Relaxed structures: amorphous Si39Al28P28Ba5 oxide

A learned potential made each cell by melting and quenching, and DFT then relaxed it at 0 K.

A cell of the glass, with its volume free (Al9Ba2O64P9Si13), relaxed in r2SCAN+rVV10:
97
Lattice="11.1706 0 0 0 11.1706 0 0 0 11.1706" pbc="T T T"
O 8.366 1.062 0.032
O 4.605 10.232 0.128
O 5.971 7.957 0.19
P 7.588 2.295 0.386
Al 0.704 10.226 0.515
Si 6.138 6.4 0.648
O 4.791 5.615 0.697
P 1.099 7.24 0.768
O 3.025 3.547 0.892
O 11.039 6.382 1.15
O 2.343 6.546 1.266
O 1.002 8.643 1.313
O 3.484 0.863 1.387
Al 3.355 5.146 1.535
O 7.753 2.806 1.792
Si 3.308 2.408 1.949
O 0.605 0.007 1.979
O 9.621 4.339 2.147
O 6.842 6.288 2.141
O 9.481 1.317 2.444
O 9.361 9.965 2.416
Si 10.717 5.465 2.522
Si 10.351 0.018 2.736
O 4.707 2.596 2.823
Si 9.23 2.877 2.888
O 0.985 4.74 2.867
O 2.085 2.302 3.032
O 7.079 8.49 3.095
O 3.666 4.766 3.262
P 6.768 7.06 3.46
O 4.077 9.227 3.521
Si 1.008 3.356 3.735
O 10.288 6.445 3.694
Al 8.263 9.622 3.673
O 10.703 2.801 3.767
P 4.746 3.814 3.85
O 5.277 7.058 4.015
O 6.027 4.502 4.07
Ba 2.357 10.992 4.113
O 8.291 3.027 4.253
O 10.822 10.933 4.331
O 7.667 6.56 4.553
P 4.514 8.341 4.62
O 7.351 10.737 4.608
O 9.362 8.815 4.909
Al 9.355 6.987 5.032
O 4.273 3.199 5.191
O 1.439 3.467 5.264
O 3.427 7.778 5.504
O 0.815 8.886 5.521
Si 10.625 9.749 5.458
O 5.585 8.969 5.556
Si 6.264 10.5 5.731
O 5.075 0.378 5.767
P 8.405 2.915 5.788
O 9.001 1.499 6.077
O 2.65 1.372 6.291
O 9.39 3.95 6.338
Al 4.349 1.833 6.378
O 7.056 3.026 6.41
Al 1.842 7.741 6.38
O 1.57 6.043 6.51
Si 1.577 2.545 6.589
O 9.563 6.676 6.666
O 10.296 10.533 6.822
Ba 5.477 4.907 6.883
O 0.23 1.803 7.024
Si 10.06 0.94 7.208
O 7.003 10.262 7.191
Al 9.689 5.223 7.542
O 2.085 3.634 7.677
O 4.73 2.565 7.866
Si 1.493 5.141 7.853
O 2.071 8.314 8.018
O 11.166 5.048 8.414
O 9.485 1.068 8.672
O 8.304 5.082 8.689
P 6.769 10.438 8.708
O 2.581 5.857 8.904
O 6.296 0.657 8.974
O 5.661 9.373 9.071
O 6.159 3.989 9.346
Si 2.383 7.425 9.297
Al 5.37 2.143 9.43
O 8 10.05 9.474
P 7.477 4.555 9.824
Al 9.244 0.043 10.046
O 3.921 1.212 10.112
O 3.685 7.994 10.087
O 1.132 7.386 10.395
Si 4.971 8.857 10.473
O 8.259 3.456 10.6
O 10.565 10.382 10.663
O 7.24 5.74 10.801
O 2.218 10.697 10.878
P 3.536 0.201 11.137
O 6.133 2.209 11.141

A cell of the glass, with its volume free (Al10BaO67P10Si13), relaxed in r2SCAN+rVV10:
101
Lattice="11.4907 0 0 0 11.4907 0 0 0 11.4907" pbc="T T T"
P 10.374 1.11 0.068
O 10.783 2.603 0.086
P 9.54 8.431 0.39
O 1.02 4.496 0.66
Si 7.748 1.949 0.76
O 4.085 6.724 0.811
O 6.579 0.89 1.013
O 10.819 8.709 1.156
Si 11.328 3.624 1.326
O 10.544 0.432 1.392
O 8.466 7.984 1.359
Si 2.895 11.133 1.401
O 3.884 0.901 1.566
O 10.048 4.534 1.578
O 8.469 2.385 2.115
P 4.738 6.736 2.149
O 3.617 9.785 2.063
O 6.133 7.28 2.169
Al 5.387 1.162 2.281
O 1.576 11.381 2.261
O 0.34 2.646 2.47
Al 0.271 0.905 2.633
O 7.208 4.683 2.551
O 1.604 8.171 2.629
Al 8.849 3.989 2.658
O 4.79 5.201 2.651
Al 11.419 8.202 2.746
Al 7.541 8.089 2.819
O 5.494 2.855 2.982
O 10.635 6.63 3.062
P 5.918 4.27 3.178
O 3.938 7.414 3.232
Si 2.95 8.794 3.175
O 7.277 9.676 3.465
O 5.733 0.148 3.632
O 8.317 7.044 3.974
P 9.635 6.277 4.147
O 11.235 0.578 4.212
O 9.344 4.778 4.189
O 10.935 8.97 4.228
P 6.596 10.67 4.428
O 6.001 4.664 4.734
O 3.016 9.302 4.675
O 7.645 11.484 5.187
O 5.712 9.898 5.393
O 10.225 6.733 5.521
O 7.376 2.727 5.56
Si 11.383 0.95 5.71
Si 10.633 8.365 5.659
O 10.579 2.413 5.978
P 6.688 3.968 5.986
Al 4.059 9.682 5.986
O 1.382 1.218 6.292
O 9.342 9.084 6.329
O 10.586 11.408 6.647
Al 7.587 0.888 6.718
O 7.576 5.091 6.652
O 0.354 8.43 6.752
O 3.45 11.098 6.759
O 5.533 3.729 6.97
Si 2.625 0.839 7.247
O 4.257 8.511 7.284
Si 9.583 10.331 7.343
O 6.029 1.121 7.448
P 10.037 2.644 7.399
O 3.564 2.148 7.505
O 8.695 2.005 7.613
O 9.818 4.171 7.568
O 8.214 11.022 7.766
Si 5.118 2.355 7.855
Si 8.487 4.977 8.053
Si 0.29 8.823 8.331
O 11.068 2.213 8.385
O 10.477 9.751 8.573
P 4.808 8.627 8.709
O 2.012 0.525 8.786
O 9.255 6.256 8.769
O 6.304 8.64 8.806
O 1.624 9.331 8.963
O 7.536 4.337 9.139
O 11.439 7.408 9.127
O 4.304 9.997 9.335
O 5.44 2.736 9.397
Al 0.772 1.616 9.499
O 4.194 7.511 9.549
P 10.464 6.452 9.748
Al 2.642 10.497 9.691
O 1.508 3.084 9.972
O 11.225 5.155 9.988
Ba 6.947 10.748 10.032
Si 6.332 3.874 10.167
O 2.469 5.547 10.229
O 11.208 0.521 10.437
Si 1.297 4.549 10.558
O 5.403 5.083 10.577
Al 4.038 6.16 10.6
O 9.079 9.454 10.927
O 9.87 7.012 11.052
O 8.838 1.142 11.222
O 2.565 10.908 11.331
O 7.142 3.192 11.395

A cell of the glass, with its volume free (Al9Ba2O64P9Si13), relaxed in r2SCAN+rVV10:
97
Lattice="11.2949 0 0 0 11.2949 0 0 0 11.2949" pbc="T T T"
Si 2.972 5.22 0.028
O 1.382 5.216 0.242
O 6.369 5.375 0.561
O 2.915 2.076 0.786
O 10.612 3.581 0.778
O 7.956 3.213 0.931
O 10.405 6.191 0.885
Si 6.893 6.834 0.926
O 5.657 7.912 0.938
Al 6.313 3.713 1.106
Si 0.111 4.933 1.176
O 3.798 5.026 1.355
Si 5.761 9.505 1.355
O 7.16 9.614 2.201
O 4.487 10.027 2.284
O 7.564 7.001 2.398
O 5.589 3.386 2.661
O 0.562 4.822 2.74
O 2.935 7.248 2.767
Al 3.814 5.759 2.9
O 9.613 8.443 2.923
Si 7.997 8.453 2.984
O 2.913 0.5 3.261
O 11.158 10.249 3.431
P 3.791 10.587 3.552
O 5.302 6.042 3.721
O 7.154 1.874 3.835
O 2.79 4.76 3.937
P 5.972 2.813 4.005
P 1.344 4.343 4.01
O 2.771 9.536 4.049
O 1.267 2.836 4.111
Si 2.393 7.955 4.068
O 0.779 7.844 4.176
Si 10.667 8.631 4.154
O 9.313 0.359 4.582
Al 1.965 1.29 4.586
O 7.691 8.619 4.57
O 4.849 10.784 4.617
O 4.816 2.167 4.719
P 10.655 10.971 4.69
O 6.428 3.968 4.935
Si 6.031 5.545 5.037
Al 8.028 1.333 5.246
O 0.656 5.035 5.175
O 9.878 7.261 5.204
O 0.435 0.574 5.259
O 7.475 6.166 5.353
O 3.014 7.38 5.448
O 10.428 9.648 5.521
Si 8.271 7.531 5.63
Al 4.715 0.789 5.872
O 2.921 0.921 5.949
O 8.882 2.716 5.886
Al 10.869 6.028 6.101
O 6.756 0.725 6.319
O 5.04 5.797 6.323
Si 4.179 7.188 6.548
O 5.24 8.382 6.605
O 9.666 4.946 6.689
P 8.967 3.663 7.075
O 8.1 8.014 7.131
O 0.235 6.809 7.506
O 4.564 0.534 7.699
O 7.695 3.879 7.798
Al 6.571 8.511 7.753
O 4.623 3.076 7.91
Al 7.102 0.389 8.041
O 10.049 2.95 8.035
O 3.405 6.932 7.954
Ba 1.831 11.06 8.057
O 8.82 0.751 8.262
O 11.22 9.166 8.391
O 6.515 10.108 8.529
P 4.863 1.773 8.565
P 0.102 7.739 8.717
P 9.872 1.643 8.92
Ba 5.859 5.107 9.048
O 11.202 1.032 9.078
O 6.287 1.566 9.086
O 5.99 7.757 9.23
Si 3.048 7.591 9.39
O 3.639 9.088 9.549
O 10.281 7.142 9.648
O 1.413 7.562 9.555
O 3.829 1.558 9.781
Al 5.414 9.338 9.808
O 9.279 2.17 10.252
O 3.317 3.926 10.344
O 9.071 4.85 10.387
O 3.514 6.507 10.502
Si 9.477 6.375 10.846
P 3.795 2.57 11.039
O 8.126 7.199 11.177
O 5.285 2.843 11.284
Si 9.195 3.451 11.271
O 5.705 10.259 11.252

A cell of the glass, with its volume free (Al9Ba2O64P9Si13), relaxed in r2SCAN+rVV10:
97
Lattice="11.1324 0 0 0 11.1324 0 0 0 11.1324" pbc="T T T"
O 1.533 0.634 0.1
Ba 2.057 7.216 0.114
O 10.46 8.034 0.357
O 4.723 5.749 0.464
O 2.833 9.675 0.484
O 0.877 3.785 0.607
Si 8.119 3.833 0.634
O 9.55 4.566 0.615
P 2.334 10.856 1.215
O 8.244 2.352 1.33
O 6.999 4.605 1.402
Si 10.875 4.379 1.582
O 3.252 0.701 1.869
Al 5.726 5.568 1.937
O 0.278 5.832 2.162
O 1.127 10.506 2.15
O 7.836 0.411 2.638
P 7.535 1.945 2.642
O 6.036 2.196 2.585
O 2.334 7.397 2.601
O 6.593 6.845 2.722
O 10.504 3.466 2.805
Al 4.49 1.34 3.079
O 4.56 5.079 3.126
O 5.289 10.899 3.111
O 3.444 2.837 3.199
Si 1.407 6.322 3.227
O 7.177 9.095 3.369
O 4.75 8.243 3.543
Si 6.796 10.657 3.544
P 6.218 7.903 3.732
O 8.15 2.612 3.843
P 3.533 4.215 3.803
O 2.145 4.926 3.762
Si 1.061 10.416 3.791
O 11.085 9.184 4.113
Al 9.612 3.537 4.273
O 2.478 10.026 4.343
O 0.481 0.644 4.367
O 0.785 6.87 4.712
O 9.057 5.111 4.756
Al 3.774 9.001 4.794
O 7.021 0.119 5.052
O 4.642 1.386 5.084
O 6.484 7.561 5.168
P 11.1 8.107 5.206
O 3.831 4.101 5.307
O 10.69 2.888 5.436
O 9.689 7.593 5.446
Si 0.49 1.618 5.697
O 4.917 9.915 5.725
Si 5.588 0.214 5.816
O 1.997 2.091 6.03
Si 9.129 6.079 6.003
Al 3.66 2.487 6.084
O 3.287 7.996 6.154
O 0.568 8.666 6.474
O 10.989 0.759 6.916
O 7.869 6.378 6.899
Al 6.746 7.695 6.927
O 10.336 5.527 7.022
Ba 2.245 5.425 7.142
O 5.735 0.642 7.359
O 7.585 9.097 7.542
Si 3.872 8.39 7.646
O 4.053 2.987 7.685
O 5.232 7.558 7.809
O 6.822 3.764 7.867
O 9.558 3.032 8.003
Al 9.874 1.358 8.074
Al 1.066 9.024 8.123
Si 10.004 4.533 8.28
O 4.078 9.907 8.261
O 2.453 8.007 8.484
O 8.786 0.151 8.582
Si 5.157 11.036 8.699
Si 7.844 10.012 8.816
O 1.292 10.61 8.951
P 7.34 4.393 9.063
O 0.261 4.513 9.113
O 8.685 5.205 9.052
O 10.831 8.48 9.059
Si 3.902 2.558 9.218
O 3.695 5.677 9.364
O 6.421 10.431 9.506
O 4.43 1.066 9.562
O 2.38 2.735 9.602
O 11.078 1.538 9.661
O 6.288 5.475 9.683
O 8.618 9.107 10.034
P 0.603 0.193 10.082
Al 0.859 3.211 10.129
O 4.771 3.587 10.231
P 4.815 5.14 10.188
O 7.612 3.419 10.262
P 10.1 8.879 10.35
O 10.632 10.415 10.68

A cell of the glass, with its volume free (Al10BaO67P10Si13), relaxed in r2SCAN+rVV10:
101
Lattice="11.3935 0 0 0 11.3935 0 0 0 11.3935" pbc="T T T"
O 2.752 4.454 0.044
O 1.573 6.879 0.023
Al 1.698 0.363 0.145
O 3.084 10.767 0.099
O 8.855 7.18 0.486
O 4.175 2.415 0.869
O 7.184 3.748 0.966
Si 8.688 8.719 1.144
O 0.764 8.955 1.232
P 1.67 7.795 1.291
O 5.436 9.726 1.319
Al 3.683 9.907 1.415
O 3.111 8.198 1.511
O 1.224 0.3 1.838
O 9.835 9.485 1.856
Al 11.155 10.621 1.86
O 7.45 8.563 2.222
P 4.109 2.396 2.4
O 1.284 6.735 2.41
O 10.136 0.686 2.48
O 10.252 3.248 2.526
P 6.16 9.32 2.584
O 4.412 3.932 2.716
O 5.269 1.584 2.926
O 10.19 6.77 2.913
O 2.795 1.997 2.98
Ba 8.357 5.002 3.041
O 3.518 10.725 3.084
P 10.045 1.965 3.239
Al 1.954 0.183 3.399
O 5.303 8.329 3.358
P 0.133 6.709 3.526
O 6.378 10.529 3.499
O 0.405 10.352 3.677
O 5.619 5.724 3.823
Al 4.936 0.114 3.879
P 4.465 4.758 4.043
O 8.736 1.992 4.062
O 3.131 5.422 4.247
O 0.405 5.432 4.3
O 0.52 7.887 4.437
O 11.113 1.956 4.52
Al 5.868 7.3 4.62
O 7.599 7.505 4.748
Si 11.243 9.357 4.837
O 9.587 9.11 4.855
O 1.807 0.776 5.075
O 4.773 3.844 5.205
Al 1.763 4.966 5.264
O 1.662 3.255 5.441
O 4.591 0.611 5.502
P 0.939 1.929 5.476
O 7.721 4.215 5.495
Al 8.337 2.567 5.646
P 8.779 7.99 5.647
O 4.847 7.366 5.966
O 6.685 2.04 6.062
O 9.648 6.911 6.111
Al 6.205 3.797 6.213
O 0.367 9.744 6.274
Si 5.707 0.85 6.62
O 6.547 10.875 6.616
O 1.938 5.727 6.798
O 8.042 8.776 6.783
O 0.464 1.731 6.926
O 9.307 2.167 6.978
O 3.138 9.236 7.016
Si 4.29 8.159 7.243
Al 1.477 9.407 7.552
Si 6.899 9.636 7.553
O 5.727 4.022 7.837
Si 10.561 2.01 7.926
O 5.601 8.776 7.977
O 5.361 1.405 8.126
P 2.109 6.528 8.07
O 1.192 7.713 8.147
O 3.595 6.962 8.217
O 10.826 3.408 8.741
O 10.459 0.788 8.946
Si 5.486 2.852 8.895
O 7.558 10.273 8.87
O 1.096 10.464 8.863
O 1.824 5.542 9.226
O 8.14 7.796 9.455
O 10.05 9.63 9.509
Si 11.132 10.842 9.612
O 4.15 3.057 9.749
O 9.816 5.784 9.693
Si 8.495 9.367 9.794
O 6.768 2.957 9.973
Si 10.353 4.283 10.001
Si 8.572 6.565 10.378
O 7.413 5.372 10.461
O 9.072 3.511 10.704
Si 1.573 5.356 10.835
O 1.968 1.948 10.855
P 7.56 3.871 10.943
Si 3.193 2.926 11.029
O 0.188 4.553 11.022
O 0.04 11.149 11.179
O 8.105 9.627 11.327

A cell of the glass, with its volume free (Al9Ba2O64P9Si13), relaxed in r2SCAN+rVV10:
97
Lattice="11.4316 0 0 0 11.4316 0 0 0 11.4316" pbc="T T T"
O 7.499 10.809 0.045
O 10.026 10.312 0.518
Si 0.066 9.749 0.896
O 8.928 4.326 1.101
Si 8.623 10.799 1.143
P 7.361 4.191 1.164
O 2.532 6.588 1.191
Si 10.412 7.03 1.289
O 8.858 0.981 1.635
O 11.38 8.296 1.588
O 0.088 2.952 1.685
O 8.928 7.493 1.727
O 0.754 10.906 1.761
O 7.129 2.784 2.011
O 6.769 5.289 1.989
O 3.91 4.613 2.199
Al 10.251 4.1 2.288
P 3.268 6.03 2.34
O 10.851 5.796 2.369
O 8.284 9.952 2.465
P 8.27 1.94 2.682
O 4.373 6.91 2.916
Si 8.356 8.4 2.986
P 0.696 2.673 3.071
O 2.206 2.64 3.158
O 9.267 2.92 3.235
Al 6.056 6.366 3.236
Si 0.753 11.175 3.346
O 6.932 7.828 3.357
O 2.212 5.567 3.528
O 0.21 1.307 3.604
Al 3.194 3.96 3.674
O 2.278 11.013 3.749
O 7.705 1.07 3.776
O 0.125 3.893 3.867
Al 0.461 5.904 4.017
O 0.5 7.629 4.125
O 11.14 10.224 4.078
O 9.381 8.324 4.24
O 6.092 5.368 4.64
Si 10.894 8.719 4.708
O 4.598 10.354 4.75
Si 3.072 10.793 5.137
O 3.872 4.048 5.211
Si 7.481 0.748 5.378
O 7.121 10.6 5.429
O 3.157 0.812 5.831
O 6.302 1.701 5.833
Si 5.087 4.934 5.799
O 11.24 5.686 5.764
Si 5.681 10.056 5.88
O 2.424 9.593 5.973
O 5.791 8.45 6.157
O 8.797 0.974 6.305
O 11.106 8.809 6.296
O 4.47 6.37 6.429
Al 1.301 8.702 6.916
O 5.713 4.235 7.078
P 0.272 5.9 7.189
P 5.126 7.516 7.2
O 0.798 1.117 7.323
Al 2.516 1.301 7.319
Al 6.121 2.611 7.302
O 1.429 6.885 7.285
O 5.261 10.737 7.307
O 0.743 4.437 7.617
Si 8.579 1.268 7.906
O 2.705 2.962 7.958
O 6.382 6.928 7.972
O 7.684 2.609 8.089
O 4.182 8.191 8.107
O 10.603 6.229 8.236
O 5.149 1.596 8.324
P 4.723 0.149 8.506
O 3.206 0.161 8.525
O 1.406 9.264 8.547
O 9.961 1.824 8.566
O 7.976 0.034 8.689
Si 0.058 1.329 8.7
P 1.685 3.763 8.743
O 7.138 8.914 9.293
O 0.712 2.713 9.435
P 6.851 7.434 9.443
O 10.357 8.948 9.411
Si 0.289 9.805 9.538
O 8.25 6.752 9.551
Al 9.962 7.298 9.584
O 0.048 11.42 9.578
Ba 8.977 4.132 9.702
O 2.153 4.81 9.666
O 5.334 10.975 9.749
Al 7.063 10.565 9.841
Ba 2.965 7.33 10.195
O 5.828 7.04 10.431
O 0.958 9.492 11.007
O 6.877 3.972 11.219
O 10.464 6.597 11.151
